Relaxed surfaces of GeMg9Zn3Se13 (R3)

Miller indices refer to the conventional cell with roughly a = 15.0 Å, c = 10.2 Å. A slab's termination, or an adsorbate's site, needn't be the most stable one. Unless it was free, the lattice is the bulk crystal's, which may come from another functional.

A (13-44) slab (5 Ge, 45 Mg, 65 Se and 15 Zn atoms), relaxed in r2SCAN with the first 26 atoms held:
130
Lattice="17.6672 0 0 2.0106 18.1036 0 0 0 23.0788" pbc="T T F"
Se 9.277 1.248 11.357
Zn 6.89 0.677 11.54
Se 15.238 5.689 11.529
Se 11.354 7.051 11.53
Ge 14.744 10.426 11.543
Zn 12.786 17.407 11.536
Se 13.152 0.017 11.613
Se 5.513 2.739 11.617
Se 1.529 4.242 11.613
Mg 12.784 4.917 11.573
Mg 8.901 6.276 11.586
Mg 18.654 9.037 11.619
Se 3.435 9.805 11.634
Mg 10.801 11.846 11.605
Zn 6.889 13.195 11.558
Se 9.262 13.908 11.647
Mg 3.015 14.616 11.602
Se 5.503 15.254 11.63
Mg 16.712 16.066 11.574
Mg 3.012 2.14 11.677
Mg 16.715 3.585 11.651
Mg 4.919 7.712 11.692
Se 7.409 8.362 11.656
Se 17.297 11.231 11.654
Se 13.254 12.65 11.666
Se 19.201 16.727 11.722
Se 19.134 16.492 7.063
Ge 4.827 7.459 7.233
Se 9.473 1.542 7.265
Se 5.517 2.931 7.291
Se 1.54 4.319 7.288
Se 15.22 5.709 7.295
Se 11.222 7.116 7.296
Se 17.135 11.155 7.325
Se 13.393 12.506 7.341
Se 9.416 14.015 7.332
Se 5.332 15.425 7.322
Se 15.433 18.093 7.332
Se 7.178 8.366 7.424
Se 3.539 9.636 7.412
Mg 3.133 2.484 7.812
Mg 16.822 3.897 7.843
Mg 8.862 6.549 7.844
Mg 1.072 9.301 7.809
Mg 10.971 12.115 7.824
Mg 7.002 13.625 7.826
Mg 7.092 1.096 7.899
Mg 12.823 5.289 7.873
Zn 14.866 10.724 7.903
Zn 3.063 14.935 7.873
Zn 16.913 16.306 7.872
Mg 13.006 17.752 7.876
Se 14.152 8.881 9.27
Zn 9.824 2.688 9.382
Mg 1.991 5.605 9.441
Zn 15.653 6.918 9.362
Zn 11.737 8.307 9.357
Mg 17.712 12.517 9.403
Mg 13.815 13.894 9.434
Ge 19.65 18.041 9.367
Mg 13.72 1.375 9.454
Se 12.189 3.457 9.525
Mg 5.913 4.179 9.471
Se 18.043 7.616 9.549
Mg 7.822 9.715 9.502
Se 10.34 10.355 9.524
Mg 3.995 11.086 9.464
Se 6.433 11.868 9.547
Se 2.521 13.221 9.472
Se 16.274 14.643 9.497
Mg 9.844 15.292 9.506
Mg 5.899 16.674 9.479
Se 8.37 17.41 9.538
Se 2.515 0.75 9.559
Se 16.162 2.176 9.573
Se 8.42 4.753 9.571
Se 4.466 6.33 9.569
Se 12.333 15.988 9.553
Ge 9.863 2.923 13.556
Se 6.4 11.85 13.564
Se 12.236 16.092 13.587
Se 8.426 17.496 13.592
Se 16.282 2.132 13.725
Zn 1.971 5.547 13.709
Se 4.339 6.298 13.746
Se 18.265 7.619 13.717
Mg 11.798 8.372 13.742
Zn 7.81 9.788 13.692
Se 10.231 10.415 13.663
Zn 4.005 11.13 13.695
Se 2.558 13.156 13.661
Se 16.232 14.679 13.714
Mg 9.753 15.318 13.734
Se 2.525 0.671 13.758
Mg 13.822 1.375 13.769
Se 12.487 3.56 13.751
Mg 5.837 4.218 13.765
Se 8.252 5.082 13.798
Mg 15.791 6.957 13.751
Se 14.278 9.049 13.83
Mg 17.73 12.583 13.839
Mg 13.737 14.017 13.83
Mg 6.021 16.628 13.757
Mg 0.044 0.001 13.881
Zn 3.094 2.499 15.217
Zn 16.928 3.893 15.232
Mg 12.994 17.829 15.239
Mg 6.991 1.169 15.271
Mg 5.072 8.143 15.336
Mg 1.179 9.476 15.347
Zn 16.91 16.4 15.26
Mg 8.998 6.846 15.428
Mg 10.813 12.163 15.389
Mg 3.128 14.876 15.406
Mg 13.051 5.3 15.469
Mg 14.838 10.887 15.469
Se 1.563 4.255 15.749
Se 9.423 1.646 15.756
Se 3.558 10.045 15.833
Se 9.132 13.975 15.818
Se 5.582 15.216 15.835
Se 13.38 0.023 15.885
Se 5.328 2.919 15.909
Se 15.486 5.641 15.928
Se 11.417 7.124 15.937
Se 7.435 8.732 15.866
Se 13.189 12.699 15.94
Ge 6.798 12.996 15.923
Se 17.243 11.277 15.965
Se 19.165 16.715 15.951

A (52-70) slab (5 Ge, 45 Mg, 65 Se and 15 Zn atoms), relaxed in r2SCAN with the first 26 atoms held:
130
Lattice="10.323 0 0 -3.441 31.2401 0 0 0 22.8599" pbc="T T F"
Se -2.59 25.199 11.322
Se 0.953 1.247 11.383
Mg 3.525 1.196 11.398
Mg -0.014 3.64 11.443
Se 4.394 5.937 11.428
Se 0.555 8.411 11.439
Ge 3.365 8.411 11.439
Zn -0.075 10.79 11.443
Se 7.778 10.851 11.418
Se 4.284 13.321 11.423
Zn 3.366 15.628 11.417
Se 4.284 20.36 11.357
Mg 6.867 20.438 11.395
Mg 6.868 27.621 11.407
Se 0.896 30.001 11.418
Se 7.733 3.52 11.526
Mg 6.966 5.975 11.465
Mg 6.867 13.25 11.472
Se 0.896 15.62 11.483
Se 7.835 18.049 11.506
Mg 0.084 18.062 11.455
Se 0.843 22.791 11.538
Mg 3.426 22.785 11.452
Mg -0.014 25.212 11.468
Se 4.292 27.753 11.469
Zn 3.366 30.054 11.458
Se 7.78 18.033 7.049
Se 4.288 5.934 7.124
Se 7.679 10.784 7.097
Se 0.802 15.5 7.137
Ge 0.035 25.417 7.085
Se 0.981 1.123 7.177
Se 7.795 3.464 7.172
Se 0.763 8.276 7.244
Se 4.165 13.313 7.17
Se 4.1 20.297 7.205
Se 4.409 27.52 7.186
Se 0.871 30.007 7.158
Se 0.723 22.993 7.261
Se -2.527 25.171 7.314
Mg 6.715 5.662 7.639
Mg 6.565 20.15 7.63
Mg -0.092 3.336 7.692
Mg 3.218 8.104 7.696
Mg -0.248 10.509 7.719
Mg 6.606 12.968 7.66
Mg -0.13 17.764 7.665
Mg 3.172 22.573 7.728
Mg 3.308 29.728 7.725
Zn 3.265 0.814 7.78
Zn 3.07 15.33 7.807
Zn 6.689 27.241 7.815
Mg 3.463 4.803 9.249
Se 4.349 2.377 9.274
Mg 6.936 2.373 9.309
Se 7.801 7.19 9.343
Zn -0.036 7.256 9.304
Mg 6.954 9.629 9.25
Se 4.38 9.714 9.277
Mg 3.416 12.107 9.291
Mg 0.056 14.419 9.328
Ge 6.813 16.894 9.251
Zn 3.353 19.262 9.292
Se 7.669 21.695 9.304
Zn 6.916 24.047 9.291
Mg 3.506 26.453 9.329
Se -2.539 28.792 9.31
Mg 0.047 28.808 9.255
Mg -3.379 31.224 9.276
Se 0.879 4.936 9.397
Se 7.803 14.42 9.36
Se 3.998 16.869 9.39
Se 0.871 19.348 9.361
Mg -0.084 21.764 9.35
Se 4.406 24.036 9.392
Se 0.895 26.368 9.355
Se 0.848 11.968 9.464
Se 4.359 31.2 9.479
Se 0.859 11.992 13.416
Se 4.251 16.879 13.401
Se 7.53 0.001 13.481
Se 4.39 2.435 13.484
Se 0.843 4.926 13.508
Mg 3.377 19.324 13.542
Se 7.861 21.638 13.476
Se 4.332 24.003 13.529
Mg 6.943 24.034 13.524
Se -2.437 28.786 13.487
Ge 0.009 0.042 13.643
Zn 6.872 2.384 13.594
Mg 3.433 4.82 13.595
Se 7.777 7.201 13.581
Zn -0.059 7.26 13.566
Mg 6.932 9.643 13.582
Se 4.35 9.655 13.588
Mg 3.447 12.073 13.552
Mg -0.015 14.415 13.615
Se 7.717 14.44 13.58
Mg 6.825 16.866 13.611
Se 0.819 19.299 13.587
Zn 0.049 21.64 13.577
Se 0.916 26.376 13.559
Mg 3.502 26.46 13.605
Mg 0.129 28.821 13.621
Mg -0.271 10.533 15.128
Zn 6.602 12.901 15.077
Mg 3.227 15.368 15.142
Zn -0.184 24.834 15.059
Zn 3.2 29.685 15.082
Mg 3.423 0.909 15.241
Mg -0.196 3.344 15.196
Mg 6.644 5.61 15.195
Mg 3.169 8.087 15.201
Mg -0.316 17.737 15.238
Mg 6.652 20.242 15.201
Mg 6.762 27.333 15.215
Se 0.716 8.294 15.636
Se 4.183 20.604 15.608
Se 0.919 22.766 15.561
Se 7.669 3.379 15.673
Se 7.641 10.86 15.712
Se 4.318 13.173 15.686
Se 0.808 15.556 15.737
Se -2.471 25.104 15.668
Se 4.317 27.666 15.706
Se 1.006 1.227 15.81
Se 4.231 5.909 15.753
Se 7.576 17.997 15.775
Ge 3.474 23.023 15.795
Se 0.938 29.901 15.784

A (11-20) slab (2 Ge, 18 Mg, 26 Se and 6 Zn atoms), relaxed in r2SCAN with the first 20 atoms held:
52
Lattice="9.3227 0 0 3.8102 9.5941 0 0 0 28.762" pbc="T T F"
Mg 9.369 3.668 11.818
Se 8.354 1.292 11.873
Se 7.546 5.434 12.284
Mg 8.518 7.815 12.331
Se 6.609 9.447 12.89
Zn 3.733 2.14 12.952
Se 1.989 3.82 13.5
Mg 2.867 6.25 13.47
Zn 7.415 0.678 14.088
Se 10.374 7.952 14.098
Se 5.501 2.115 14.664
Ge 6.538 4.726 14.664
Mg 5.664 8.948 15.224
Se 4.689 6.568 15.269
Se 9.231 0.952 15.754
Mg 10.309 3.295 15.806
Se 8.52 5.047 16.439
Mg 9.42 7.457 16.436
Zn 4.659 1.772 16.951
Se 7.519 9.086 17.003
Ge 12.954 9.454 6.809
Se 12.088 7.281 7.167
Se 7.439 1.542 7.704
Se 6.459 5.577 8.142
Mg 8.251 3.852 8.185
Mg 7.316 7.826 8.712
Se 1.8 0.121 8.822
Zn 11.345 6.767 9.343
Mg 2.67 2.411 9.368
Se 10.385 4.333 9.477
Mg 6.575 1.022 10.011
Se 9.439 8.237 10.004
Mg 5.622 5.157 10.51
Se 4.738 2.716 10.749
Se 3.747 6.808 11.137
Mg 4.667 9.2 11.191
Mg 3.693 5.827 17.495
Se 2.884 3.399 17.576
Mg 8.474 0.369 18.182
Se 11.262 7.557 18.223
Se 6.509 2.04 18.602
Mg 7.66 4.368 18.746
Se 5.704 6.088 19.133
Mg 6.531 8.627 19.421
Mg 1.788 2.892 19.943
Se 0.831 0.557 20.031
Zn 9.771 6.898 20.022
Mg 5.218 1.249 20.625
Zn 4.756 4.638 20.597
Se 9.355 4.642 20.584
Se 8.428 8.5 21.136
Se 3.756 3.002 21.754

A (12-32) slab (3 Ge, 27 Mg, 39 Se and 9 Zn atoms), relaxed in r2SCAN with the first 29 atoms held:
78
Lattice="11.065 0 0 4.6445 17.0458 0 0 0 24.7933" pbc="T T F"
Zn 10.28 6.286 10.517
Se 8.023 0.41 10.718
Zn 7.958 2.891 10.782
Se 10.308 13.913 11.099
Mg 10.309 16.493 11.084
Se 7.854 10.468 11.298
Mg 7.899 13.035 11.396
Se 5.595 7.187 11.579
Zn 5.528 9.665 11.633
Se 3.359 3.659 11.845
Mg 3.233 6.236 11.944
Se 0.952 0.124 12.113
Ge 0.841 2.801 12.162
Se 14.309 13.867 12.374
Mg 14.223 16.428 12.509
Se 11.903 10.404 12.679
Se 9.602 6.942 12.813
Mg 11.949 12.972 12.842
Mg 9.524 9.506 13.02
Se 7.291 3.546 13.079
Mg 7.215 6.11 13.274
Se 4.898 0.095 13.446
Mg 4.937 2.656 13.612
Se 7.074 13.685 13.745
Se 4.625 10.451 13.783
Mg 7.177 16.249 13.922
Zn 4.748 12.892 14.075
Se 2.491 7.016 14.277
Zn 13.491 9.497 14.341
Se 7.263 10.601 7.022
Se 4.884 7.064 7.362
Se 2.458 3.686 7.687
Se 11.198 0.492 7.862
Mg 5.226 9.394 7.96
Zn 6.815 12.456 8.186
Mg 2.794 6.067 8.265
Se 13.263 14.032 8.257
Zn 11.542 2.753 8.536
Se 11.153 10.861 8.589
Ge 10.844 13.33 8.559
Mg 13.741 16.492 8.676
Se 8.893 7.201 8.793
Mg 8.883 9.699 8.941
Se 6.526 3.708 9.07
Se 4.193 0.231 9.228
Mg 6.555 6.226 9.166
Mg 4.199 2.764 9.377
Mg 6.45 16.749 9.615
Se 6.225 14.048 9.692
Se 4.021 10.543 9.902
Mg 3.789 13.103 9.985
Se 12.62 7.134 10.227
Se 10.242 3.803 10.287
Mg 12.647 9.702 10.257
Mg 11.159 6.083 14.724
Se 8.712 0.034 14.83
Se 11.163 3.539 14.799
Mg 8.775 2.609 15.017
Mg 8.897 12.733 15.105
Se 11.132 13.801 15.177
Se 8.536 10.239 15.38
Zn 10.965 16.426 15.36
Mg 4.197 5.801 15.583
Se 6.367 7.106 15.613
Mg 1.879 2.207 15.92
Ge 5.984 9.695 15.862
Se 4.159 3.358 16.042
Mg 15.226 15.915 16.05
Mg 12.997 12.531 16.301
Se 6.449 16.832 16.311
Se 4.235 13.421 16.408
Mg 10.56 9.145 16.567
Se 12.863 10.073 16.658
Mg 8.187 5.79 16.893
Se 10.446 6.76 17.113
Zn 6.041 2.06 17.168
Se 7.996 3.373 17.352
Se 10.354 16.883 17.577
